Computed properties of K2CuNbO4 (P-6m2)

This crystal was modelled from Na2CuNbO4 (P-6m2; itself a randomly generated crystal) by replacing Na by K.

We optimised the atoms and lattice with plane-wave PBEsol in Quantum ESPRESSO, keeping the symmetry. For comparison we relaxed it with the machine-learned potential MACE-MPA-0.

Computing times, on virtual CPUs of a shared server
Method | k-points | One run
PBEsol (Quantum ESPRESSO) | 13×13×4 | 2.5 min on 8 CPUs
MACE-MPA-0 | n/a | under 1 s on 1 CPU
One run is the wall time to compute the 8-atom cell from scratch, at fixed geometry with those k-points, plus any analysis of its bands, orbitals and charges, which differs between methods.

A machine-learned potential finds that this structure, once disturbed, distorts and gains at least 278 meV per atom. The density of states is a broadened average over interpolated bands, and can be 20% or more from the value at the Fermi level itself.

Formation energy (eV/atom): PBEsol gives −1.619, MACE-MPA-0 gives −1.661
Volume per atom (Å³): PBEsol gives 15.35, MACE-MPA-0 gives 16.29
Density of states at E_F (states/eV per atom): PBEsol gives 0.19

It has no band gap in PBEsol, and the states at the Fermi level are mainly Cu d, Nb d and O p.

At 0 K, MACE-MPA-0 finds it unstable, with imaginary vibration at the zone centre (down to 87i cm⁻¹).

The crystal is hexagonal (P-6m2). Its primitive cell in fractional coordinates:
a, b, c = 3.499, 3.499, 11.582 Å; α, β, γ = 90°, 90°, 120°
O 0.6667 0.3333 0.5
O 0 0 0.8388
O 0.3333 0.6667 0
O 0 0 0.1612
K 0.3333 0.6667 0.288
K 0.3333 0.6667 0.712
Cu 0 0 0.5
Nb 0 0 0